Relaxed structures: F-43m InP(110) on F-43m CdSe(110)

1 cell of InP(110) on 1 of CdSe(110), with [1-10] along [1-10]; the film is strained by +3.8% and +3.8% in the plane and −2.4% along its normal. The learned potential PET-MAD placed the film on the substrate, for up to three pairs of terminations. DFT then relaxed up to 6 Å on each side of the interface, with the rest of the substrate held and the rest of the film rigid, and the same atoms of each slab alone.

The strained slab of F-43m InP(110) alone (11 In and 11 P atoms), relaxed in r2SCAN+rVV10:
22
Lattice="4.3211 0 0 0 6.1109 0 0 0 34.56" pbc="T T F"
P 4.294 4.556 6.949
In 2.134 3.361 7.588
In 4.293 6.003 9.072
P 2.133 1.355 9.151
In 2.13 2.951 11.208
P 4.29 4.439 11.164
P 2.127 1.357 13.216
In 4.287 5.991 13.216
In 2.126 2.935 15.248
P 4.288 4.412 15.248
P 2.127 1.357 17.28
In 4.287 5.991 17.279
In 2.126 2.935 19.311
P 4.288 4.412 19.311
P 2.127 1.357 21.343
In 4.287 5.991 21.343
In 2.132 2.952 23.34
P 4.294 4.44 23.397
P 2.14 1.354 25.403
In 4.301 6.014 25.471
In 2.137 3.354 26.965
P 4.3 4.551 27.596
